Relaxed structures from a DFT study of Ru on Al's site at the 1/2⟨110⟩ edge dislocation in Al (Fm-3m)

They can include metastable forms and reference structures, such as a clean host or a free molecule. Learned potentials proposed many of the starting structures, and made any amorphous part.

The defect in the dipole's cell (Al743Ru), relaxed in PBEsol with the first 502 atoms held:
744
Lattice="44.2214 0 0 0.0733 27.8419 2.4589 0 0 9.8355" pbc="T T T"
Al 5.705 1.381 0.748
Al 17.616 1.38 0.744
Al 8.663 1.494 0.717
Al 11.652 1.538 0.703
Al 14.649 1.497 0.713
Al 26.454 0.918 0.82
Al 23.516 1.069 0.798
Al 2.763 1.239 0.775
Al 20.571 1.227 0.774
Al 23.913 7.932 0.781
Al 21.132 8.079 0.795
Al 18.395 8.247 0.841
Al 4.997 8.258 0.827
Al 7.69 8.405 0.917
Al 15.707 8.394 0.939
Al 10.361 8.413 1.019
Al 13.035 8.398 1.031
Al 7.086 3.719 1.524
Al 16.238 3.718 1.517
Al 10.112 3.793 1.476
Al 13.195 3.79 1.47
Al 25.085 3.265 1.61
Al 22.164 3.411 1.589
Al 4.118 3.578 1.564
Al 19.221 3.568 1.561
Al 25.406 10.202 1.598
Al 22.637 10.352 1.61
Al 3.505 10.539 1.625
Al 19.889 10.521 1.634
Al 28.343 17.11 1.567
Al 25.61 17.272 1.602
Al 22.864 17.443 1.628
Al 0.529 17.454 1.637
Al 3.306 17.599 1.646
Al 20.097 17.596 1.641
Al 6.101 17.719 1.649
Al 17.312 17.719 1.646
Al 8.904 17.8 1.65
Al 11.71 17.828 1.65
Al 14.514 17.8 1.649
Al 6.241 10.697 1.658
Al 17.155 10.689 1.668
Al 8.977 10.79 1.696
Al 11.7 10.8 1.716
Al 14.421 10.78 1.704
Al 11.655 6.036 2.095
Al 8.524 6.027 2.199
Al 14.783 6.018 2.173
Al 32.456 19.421 2.204
Al 35.13 19.397 2.23
Al 5.454 5.922 2.335
Al 17.883 5.912 2.322
Al 29.784 19.413 2.287
Al 37.802 19.424 2.337
Al 23.745 5.62 2.411
Al 20.845 5.761 2.386
Al 24.095 12.63 2.425
Al 21.346 12.799 2.448
Al 27.1 19.546 2.389
Al 40.5 19.578 2.42
Al 24.37 19.717 2.442
Al 1.468 26.739 2.443
Al 22.008 26.727 2.445
Al 4.394 26.88 2.424
Al 19.069 26.879 2.423
Al 7.321 27.003 2.404
Al 16.133 27.007 2.401
Al 4.802 12.976 2.467
Al 18.598 12.964 2.473
Al 7.563 13.094 2.491
Al 10.326 13.146 2.512
Al 13.083 13.143 2.515
Al 15.841 13.085 2.497
Al 43.249 19.729 2.456
Al 1.818 19.867 2.466
Al 21.592 19.866 2.459
Al 4.633 19.992 2.464
Al 18.784 19.995 2.46
Al 7.463 20.091 2.46
Al 10.297 20.148 2.455
Al 13.13 20.15 2.454
Al 15.961 20.096 2.456
Al 27.911 26.417 2.5
Al 24.955 26.569 2.469
Al 22.045 1.147 3.245
Al 4.233 1.311 3.221
Al 19.095 1.305 3.219
Al 7.181 1.444 3.191
Al 16.135 1.446 3.186
Al 10.153 1.526 3.166
Al 13.155 1.528 3.164
Al 22.517 8.003 3.244
Al 25.527 14.91 3.235
Al 24.986 0.992 3.268
Al 19.757 8.16 3.271
Al 6.349 8.34 3.325
Al 17.047 8.333 3.343
Al 22.78 15.08 3.26
Al 20.027 15.244 3.281
Al 3.373 15.255 3.282
Al 6.145 15.385 3.292
Al 17.263 15.379 3.293
Al 8.927 15.467 3.3
Al 11.709 15.494 3.305
Al 14.488 15.464 3.302
Al 26.151 21.96 3.344
Al 41.551 21.98 3.324
Al 0.233 22.114 3.297
Al 23.22 22.108 3.301
Al 3.112 22.243 3.283
Al 20.329 22.245 3.282
Al 5.983 22.359 3.272
Al 8.851 22.444 3.263
Al 14.583 22.448 3.261
Al 17.453 22.364 3.269
Al 11.717 22.477 3.258
Al 9.027 8.428 3.433
Al 38.572 21.845 3.403
Al 11.697 8.394 3.499
Al 14.37 8.41 3.452
Al 29.195 21.825 3.464
Al 32.335 21.783 3.596
Al 35.453 21.777 3.557
Al 11.652 3.796 3.923
Al 20.697 3.488 4.035
Al 17.735 3.647 4
Al 5.596 3.651 4.005
Al 8.59 3.769 3.958
Al 14.726 3.768 3.95
Al 29.711 17.058 4.007
Al 26.977 17.185 4.044
Al 23.627 3.337 4.059
Al 24.019 10.274 4.062
Al 21.261 10.434 4.079
Al 4.874 10.62 4.099
Al 18.521 10.609 4.109
Al 15.787 10.747 4.146
Al 7.609 10.757 4.136
Al 24.239 17.359 4.075
Al 43.371 17.377 4.088
Al 1.915 17.529 4.102
Al 21.483 17.522 4.095
Al 4.702 17.663 4.107
Al 18.706 17.662 4.103
Al 7.502 17.765 4.108
Al 10.307 17.821 4.109
Al 13.113 17.821 4.108
Al 15.914 17.766 4.107
Al 39.931 24.183 4.148
Al 24.828 24.307 4.126
Al 42.873 24.327 4.119
Al 1.567 24.467 4.101
Al 21.895 24.46 4.102
Al 4.472 24.598 4.084
Al 18.979 24.6 4.082
Al 7.372 24.71 4.068
Al 16.072 24.715 4.065
Al 10.271 24.779 4.057
Al 13.17 24.782 4.056
Al 10.341 10.801 4.169
Al 13.059 10.794 4.173
Al 30.812 24.04 4.214
Al 33.891 24.019 4.233
Al 27.795 24.149 4.164
Al 36.945 24.056 4.194
Al 10.096 6.039 4.586
Al 13.213 6.032 4.57
Al 6.968 5.985 4.738
Al 16.353 5.978 4.715
Al 31.12 19.407 4.694
Al 33.794 19.418 4.661
Al 36.464 19.389 4.739
Al 19.376 5.836 4.822
Al 3.973 5.853 4.828
Al 28.445 19.463 4.802
Al 39.144 19.496 4.844
Al 11.724 27.094 4.846
Al 25.187 5.554 4.878
Al 22.299 5.689 4.859
Al 25.473 12.552 4.875
Al 22.72 12.714 4.894
Al 3.424 12.899 4.914
Al 19.973 12.884 4.919
Al 6.181 13.042 4.938
Al 17.221 13.032 4.944
Al 25.742 19.634 4.881
Al 41.868 19.656 4.902
Al 0.419 19.799 4.922
Al 22.986 19.793 4.912
Al 3.223 19.931 4.925
Al 20.191 19.933 4.919
Al 6.047 20.046 4.921
Al 17.374 20.05 4.917
Al 8.88 20.126 4.916
Al 14.546 20.129 4.914
Al 11.713 20.156 4.913
Al 26.432 26.49 4.943
Al 23.481 26.648 4.915
Al 44.226 26.667 4.911
Al 2.931 26.811 4.892
Al 20.538 26.804 4.893
Al 5.857 26.946 4.872
Al 17.601 26.947 4.871
Al 8.787 27.05 4.854
Al 14.664 27.054 4.852
Al 8.945 13.128 4.961
Al 14.462 13.121 4.967
Al 11.705 13.151 4.976
Al 29.393 26.355 4.975
Al 8.663 1.494 5.635
Al 11.652 1.538 5.621
Al 14.649 1.497 5.631
Al 26.454 0.919 5.738
Al 23.516 1.069 5.716
Al 2.763 1.239 5.692
Al 20.571 1.227 5.692
Al 5.705 1.381 5.666
Al 17.616 1.38 5.662
Al 23.913 7.932 5.698
Al 21.132 8.079 5.712
Al 4.997 8.258 5.745
Al 26.903 14.833 5.681
Al 24.154 14.994 5.707
Al 1.99 15.178 5.734
Al 21.405 15.164 5.73
Al 4.758 15.325 5.746
Al 18.647 15.317 5.747
Al 1.674 22.179 5.749
Al 21.772 22.178 5.749
Al 4.548 22.304 5.736
Al 18.89 22.308 5.734
Al 7.418 22.407 5.726
Al 16.018 22.412 5.723
Al 10.284 22.468 5.719
Al 13.15 22.47 5.718
Al 18.395 8.247 5.759
Al 7.69 8.405 5.835
Al 7.536 15.433 5.756
Al 15.876 15.428 5.757
Al 10.318 15.488 5.762
Al 13.099 15.486 5.763
Al 27.652 21.885 5.85
Al 40.076 21.911 5.812
Al 24.678 22.036 5.776
Al 43.008 22.048 5.767
Al 10.361 8.413 5.937
Al 13.035 8.397 5.948
Al 15.707 8.394 5.856
Al 37.025 21.797 5.938
Al 30.769 21.792 6.005
Al 33.892 21.778 6.059
Al 7.086 3.719 6.442
Al 16.238 3.718 6.435
Al 10.112 3.792 6.393
Al 13.195 3.789 6.388
Al 25.085 3.265 6.528
Al 22.164 3.411 6.507
Al 4.118 3.578 6.481
Al 19.221 3.568 6.479
Al 25.406 10.202 6.516
Al 22.637 10.352 6.528
Al 3.505 10.539 6.543
Al 28.343 17.11 6.485
Al 25.61 17.272 6.52
Al 22.864 17.443 6.545
Al 20.435 24.532 6.55
Al 5.922 24.658 6.534
Al 17.525 24.662 6.532
Al 8.822 24.752 6.52
Al 11.72 24.79 6.514
Al 14.621 24.756 6.518
Al 19.889 10.521 6.552
Al 6.241 10.697 6.576
Al 17.155 10.689 6.586
Al 8.977 10.79 6.614
Al 11.7 10.8 6.634
Al 14.421 10.78 6.622
Al 0.529 17.454 6.555
Al 3.306 17.599 6.564
Al 20.097 17.596 6.559
Al 6.101 17.719 6.567
Al 17.312 17.719 6.564
Al 8.904 17.8 6.567
Al 11.71 17.828 6.567
Al 14.514 17.8 6.566
Al 29.296 24.082 6.648
Al 38.444 24.113 6.628
Al 26.307 24.227 6.601
Al 41.407 24.255 6.591
Al 0.112 24.398 6.568
Al 23.359 24.385 6.572
Al 3.02 24.534 6.551
Al 32.348 24.023 6.691
Al 35.428 24.026 6.677
Al 11.655 6.036 7.013
Al 8.525 6.027 7.116
Al 14.782 6.018 7.09
Al 32.456 19.421 7.122
Al 35.13 19.397 7.148
Al 17.883 5.912 7.24
Al 29.784 19.413 7.205
Al 23.745 5.62 7.328
Al 20.845 5.761 7.304
Al 5.454 5.922 7.253
Al 24.095 12.63 7.343
Al 37.801 19.424 7.254
Al 27.1 19.546 7.307
Al 40.499 19.578 7.338
Al 4.394 26.88 7.342
Al 19.069 26.879 7.341
Al 7.321 27.003 7.321
Al 16.133 27.007 7.319
Al 10.255 27.081 7.307
Al 13.195 27.084 7.307
Al 21.346 12.799 7.365
Al 4.802 12.976 7.385
Al 18.598 12.964 7.391
Al 7.563 13.094 7.408
Al 10.326 13.146 7.43
Al 13.083 13.143 7.433
Al 15.841 13.085 7.415
Al 24.37 19.717 7.36
Al 43.249 19.729 7.374
Al 1.818 19.867 7.383
Al 21.592 19.866 7.376
Al 4.633 19.992 7.382
Al 18.784 19.995 7.377
Al 7.463 20.091 7.377
Al 10.297 20.148 7.373
Al 13.13 20.15 7.372
Al 15.961 20.096 7.374
Al 27.911 26.417 7.418
Al 24.955 26.569 7.387
Al 1.468 26.739 7.361
Al 22.008 26.727 7.363
Al 4.233 1.311 8.139
Al 19.095 1.305 8.136
Al 7.181 1.444 8.108
Al 16.135 1.446 8.104
Al 10.153 1.526 8.083
Al 13.154 1.528 8.081
Al 24.986 0.992 8.185
Al 22.045 1.147 8.163
Al 22.518 8.003 8.161
Al 19.757 8.159 8.188
Al 6.349 8.34 8.242
Al 25.527 14.91 8.153
Al 22.78 15.08 8.178
Al 20.027 15.244 8.198
Al 3.373 15.255 8.199
Al 6.145 15.385 8.21
Al 17.263 15.379 8.211
Al 8.927 15.467 8.218
Al 11.709 15.494 8.223
Al 14.488 15.464 8.22
Al 41.551 21.98 8.242
Al 0.233 22.114 8.215
Al 23.22 22.108 8.219
Al 3.112 22.243 8.201
Al 20.329 22.245 8.2
Al 5.983 22.359 8.19
Al 8.851 22.444 8.18
Al 14.583 22.448 8.178
Al 17.453 22.364 8.187
Al 11.717 22.477 8.176
Al 17.047 8.334 8.26
Al 38.571 21.845 8.321
Al 26.151 21.96 8.262
Al 9.026 8.428 8.35
Al 11.697 8.394 8.416
Al 14.37 8.41 8.369
Al 29.195 21.825 8.382
Al 32.335 21.783 8.514
Al 35.454 21.777 8.475
Al 11.652 3.796 8.841
Al 17.735 3.647 8.917
Al 5.597 3.651 8.922
Al 8.59 3.769 8.875
Al 14.726 3.768 8.867
Al 29.711 17.058 8.924
Al 23.627 3.337 8.976
Al 20.697 3.488 8.953
Al 24.019 10.274 8.979
Al 21.261 10.434 8.996
Al 4.874 10.62 9.017
Al 18.522 10.609 9.026
Al 26.977 17.185 8.961
Al 24.239 17.359 8.993
Al 43.371 17.377 9.005
Al 1.915 17.529 9.019
Al 21.483 17.522 9.012
Al 4.702 17.663 9.024
Al 18.706 17.662 9.021
Al 7.502 17.765 9.025
Al 10.307 17.821 9.026
Al 13.113 17.821 9.025
Al 15.914 17.766 9.024
Al 24.828 24.307 9.044
Al 42.874 24.327 9.037
Al 1.567 24.467 9.018
Al 21.895 24.46 9.019
Al 4.472 24.598 9.001
Al 18.979 24.6 8.999
Al 7.372 24.71 8.985
Al 16.072 24.715 8.983
Al 10.271 24.779 8.975
Al 13.17 24.782 8.974
Al 15.787 10.747 9.063
Al 7.609 10.757 9.053
Al 10.341 10.801 9.086
Al 13.059 10.794 9.09
Al 30.812 24.04 9.132
Al 27.795 24.149 9.081
Al 36.945 24.057 9.111
Al 39.931 24.182 9.066
Al 33.891 24.019 9.151
Al 10.095 6.039 9.503
Al 13.213 6.032 9.488
Al 16.352 5.978 9.631
Al 31.12 19.407 9.612
Al 33.794 19.418 9.578
Al 19.376 5.836 9.739
Al 3.973 5.853 9.745
Al 6.968 5.985 9.654
Al 36.464 19.389 9.656
Al 28.445 19.463 9.719
Al 25.187 5.554 9.795
Al 22.299 5.689 9.777
Al 25.473 12.552 9.792
Al 22.72 12.714 9.812
Al 3.424 12.899 9.832
Al 19.973 12.884 9.837
Al 39.145 19.496 9.761
Al 25.742 19.634 9.798
Al 41.868 19.656 9.819
Al 0.419 19.799 9.839
Al 22.986 19.793 9.829
Al 3.223 19.932 9.842
Al 20.191 19.933 9.836
Al 6.047 20.046 9.838
Al 17.374 20.05 9.834
Al 8.88 20.126 9.833
Al 14.546 20.129 9.831
Al 11.713 20.156 9.83
Al 23.481 26.648 9.833
Al 44.226 26.667 9.828
Al 2.931 26.811 9.81
Al 20.538 26.804 9.81
Al 5.857 26.946 9.79
Al 17.601 26.948 9.788
Al 8.787 27.05 9.771
Al 11.724 27.094 9.764
Al 14.664 27.054 9.77
Al 6.181 13.042 9.855
Al 17.221 13.032 9.861
Al 8.945 13.128 9.878
Al 14.462 13.122 9.884
Al 11.705 13.151 9.893
Al 29.393 26.355 9.893
Al 26.432 26.49 9.86
Al 26.903 14.833 10.599
Al 24.154 14.994 10.624
Al 21.405 15.164 10.648
Al 7.418 22.407 10.643
Al 16.018 22.412 10.64
Al 10.284 22.468 10.636
Al 13.15 22.47 10.635
Al 1.99 15.178 10.651
Al 4.758 15.325 10.664
Al 18.647 15.317 10.664
Al 7.536 15.433 10.673
Al 15.876 15.428 10.674
Al 10.318 15.488 10.68
Al 13.099 15.486 10.681
Al 40.076 21.911 10.729
Al 24.677 22.036 10.693
Al 43.008 22.048 10.684
Al 1.674 22.179 10.666
Al 21.772 22.178 10.667
Al 4.548 22.304 10.654
Al 18.89 22.308 10.651
Al 27.652 21.885 10.767
Al 30.769 21.792 10.922
Al 37.025 21.797 10.855
Al 33.892 21.778 10.976
Al 17.525 24.662 11.449
Al 8.822 24.751 11.437
Al 11.72 24.79 11.431
Al 14.621 24.756 11.435
Al 38.444 24.113 11.545
Al 26.307 24.227 11.519
Al 41.407 24.255 11.508
Al 0.112 24.398 11.485
Al 23.359 24.385 11.489
Al 3.02 24.534 11.468
Al 20.435 24.532 11.468
Al 5.922 24.658 11.452
Al 32.348 24.023 11.608
Al 35.428 24.026 11.594
Al 29.296 24.082 11.565
Al 10.255 27.081 12.225
Al 13.195 27.084 12.224
Al 29.397 0.8 0.84
Al 38.192 0.837 0.838
Al 41.119 0.961 0.817
Al 44.047 1.098 0.795
Al 29.562 7.707 0.782
Al 32.421 7.672 0.8
Al 38.003 7.728 0.846
Al 26.731 7.804 0.783
Al 40.836 7.844 0.787
Al 43.676 7.962 0.771
Al 2.248 8.104 0.788
Al 32.335 0.737 0.854
Al 35.274 0.751 0.852
Al 35.259 7.67 0.855
Al 31.078 17.029 1.534
Al 33.796 17.015 1.526
Al 33.803 3.038 1.648
Al 27.996 3.139 1.628
Al 30.904 3.061 1.639
Al 36.695 3.122 1.643
Al 39.589 3.184 1.627
Al 42.493 3.306 1.603
Al 1.186 3.436 1.588
Al 30.992 10.007 1.589
Al 33.773 10.003 1.579
Al 36.603 9.95 1.635
Al 28.197 10.079 1.595
Al 39.426 10.123 1.582
Al 42.197 10.231 1.594
Al 0.748 10.376 1.606
Al 36.522 17.031 1.553
Al 39.258 17.135 1.588
Al 41.995 17.297 1.618
Al 29.505 5.394 2.432
Al 32.403 5.362 2.449
Al 26.63 5.493 2.426
Al 40.929 5.542 2.43
Al 43.834 5.652 2.404
Al 2.508 5.785 2.388
Al 32.404 12.326 2.398
Al 35.191 12.287 2.399
Al 37.963 12.349 2.407
Al 29.63 12.373 2.403
Al 26.856 12.48 2.41
Al 40.743 12.505 2.417
Al 43.507 12.652 2.429
Al 2.046 12.818 2.445
Al 35.274 5.423 2.464
Al 38.048 5.487 2.458
Al 30.882 26.311 2.529
Al 33.881 26.284 2.538
Al 36.864 26.335 2.521
Al 39.816 26.456 2.491
Al 42.757 26.597 2.462
Al 1.296 1.167 3.244
Al 30.978 7.679 3.244
Al 33.879 7.663 3.245
Al 28.146 7.752 3.242
Al 39.381 7.777 3.238
Al 25.319 7.866 3.239
Al 42.27 7.899 3.234
Al 0.855 8.033 3.238
Al 31.042 14.686 3.192
Al 33.803 14.656 3.183
Al 36.558 14.663 3.202
Al 28.281 14.767 3.212
Al 39.316 14.782 3.223
Al 42.076 14.934 3.249
Al 33.809 0.732 3.312
Al 30.861 0.753 3.304
Al 36.734 0.809 3.301
Al 27.923 0.852 3.29
Al 39.654 0.895 3.284
Al 42.589 1.023 3.259
Ru 36.63 7.695 3.25
Al 3.629 8.179 3.261
Al 0.611 15.098 3.267
Al 2.648 3.507 4.035
Al 35.239 9.931 4.029
Al 32.428 9.975 4.041
Al 37.967 9.992 4.029
Al 40.769 10.147 4.043
Al 32.44 17.014 3.986
Al 35.159 17.013 3.994
Al 37.887 17.068 4.028
Al 32.349 3.031 4.098
Al 29.453 3.092 4.092
Al 35.254 3.087 4.098
Al 26.542 3.2 4.079
Al 38.14 3.162 4.089
Al 41.05 3.232 4.069
Al 43.947 3.369 4.053
Al 29.601 10.039 4.055
Al 26.802 10.137 4.054
Al 43.579 10.303 4.062
Al 2.126 10.457 4.073
Al 40.623 17.21 4.065
Al 33.772 5.328 4.91
Al 28.067 5.442 4.89
Al 30.934 5.363 4.9
Al 36.664 5.452 4.854
Al 39.561 5.457 4.897
Al 42.402 5.59 4.876
Al 1.058 5.721 4.857
Al 31.019 12.337 4.858
Al 33.799 12.313 4.851
Al 36.579 12.305 4.851
Al 28.241 12.422 4.864
Al 39.357 12.437 4.866
Al 42.127 12.571 4.881
Al 0.669 12.737 4.895
Al 41.287 26.526 4.934
Al 32.38 26.287 4.995
Al 35.381 26.299 4.991
Al 38.339 26.389 4.965
Al 35.257 7.678 5.639
Al 38.005 7.736 5.631
Al 32.423 14.661 5.641
Al 35.181 14.662 5.647
Al 38.197 0.832 5.746
Al 41.123 0.955 5.73
Al 44.05 1.095 5.712
Al 29.563 7.712 5.706
Al 32.419 7.656 5.694
Al 26.73 7.805 5.698
Al 40.838 7.829 5.681
Al 43.676 7.968 5.695
Al 2.247 8.105 5.703
Al 29.664 14.715 5.658
Al 37.935 14.724 5.669
Al 40.696 14.848 5.693
Al 43.451 15.012 5.716
Al 32.334 0.732 5.768
Al 35.271 0.747 5.762
Al 29.394 0.796 5.758
Al 33.798 17.008 6.443
Al 27.997 3.141 6.544
Al 36.695 3.082 6.547
Al 39.596 3.173 6.543
Al 42.497 3.297 6.524
Al 1.185 3.437 6.503
Al 31.015 9.998 6.5
Al 33.829 9.974 6.492
Al 28.198 10.082 6.513
Al 39.375 10.093 6.491
Al 42.177 10.221 6.502
Al 0.747 10.38 6.524
Al 31.078 17.028 6.451
Al 36.522 17.027 6.468
Al 39.256 17.129 6.504
Al 41.995 17.295 6.536
Al 33.801 3.031 6.564
Al 30.901 3.052 6.558
Al 36.604 10.03 6.558
Al 35.234 5.375 7.316
Al 38.093 5.44 7.308
Al 26.626 5.492 7.342
Al 40.969 5.527 7.348
Al 43.837 5.654 7.326
Al 2.512 5.785 7.303
Al 32.409 12.316 7.312
Al 35.187 12.329 7.315
Al 29.629 12.37 7.32
Al 37.969 12.389 7.323
Al 26.857 12.48 7.329
Al 40.743 12.498 7.332
Al 43.51 12.651 7.346
Al 32.366 5.345 7.369
Al 29.502 5.396 7.355
Al 2.046 12.818 7.363
Al 30.882 26.31 7.447
Al 36.864 26.335 7.436
Al 39.82 26.452 7.406
Al 42.758 26.596 7.379
Al 33.88 26.279 7.455
Al 31.044 14.682 8.107
Al 33.8 14.663 8.099
Al 36.557 14.685 8.12
Al 28.283 14.765 8.128
Al 39.318 14.786 8.14
Al 33.802 0.727 8.231
Al 30.866 0.757 8.225
Al 36.735 0.785 8.218
Al 27.927 0.854 8.209
Al 39.66 0.888 8.203
Al 42.583 1.026 8.182
Al 1.292 1.169 8.162
Al 30.972 7.68 8.164
Al 33.807 7.661 8.166
Al 36.631 7.698 8.159
Al 28.138 7.752 8.16
Al 39.454 7.782 8.153
Al 25.319 7.866 8.156
Al 42.278 7.9 8.15
Al 0.863 8.033 8.155
Al 3.629 8.178 8.179
Al 42.073 14.931 8.164
Al 0.608 15.095 8.184
Al 32.439 17.018 8.903
Al 35.158 17.011 8.911
Al 37.889 17.067 8.946
Al 32.354 3.041 9.022
Al 35.247 3.047 9.015
Al 29.45 3.096 9.011
Al 38.145 3.122 9.003
Al 26.542 3.199 8.995
Al 41.04 3.242 8.992
Al 43.949 3.372 8.972
Al 2.648 3.507 8.953
Al 29.596 10.038 8.969
Al 32.394 9.991 8.959
Al 35.203 9.979 9.007
Al 38.001 10.039 9.008
Al 26.799 10.137 8.974
Al 40.802 10.166 8.96
Al 43.584 10.303 8.974
Al 2.13 10.458 8.992
Al 40.625 17.213 8.981
Al 28.066 5.437 9.806
Al 30.956 5.372 9.828
Al 33.834 5.357 9.838
Al 36.663 5.375 9.76
Al 39.493 5.485 9.821
Al 42.379 5.598 9.801
Al 1.06 5.718 9.774
Al 31.015 12.344 9.774
Al 33.797 12.321 9.768
Al 36.578 12.349 9.783
Al 28.24 12.421 9.784
Al 39.355 12.442 9.783
Al 42.128 12.577 9.797
Al 0.668 12.736 9.814
Al 32.378 26.284 9.912
Al 35.377 26.301 9.908
Al 38.343 26.39 9.881
Al 41.289 26.523 9.851
Al 29.662 14.717 10.577
Al 32.422 14.665 10.562
Al 35.178 14.669 10.571
Al 37.938 14.729 10.593
Al 40.697 14.853 10.614
Al 43.452 15.014 10.635
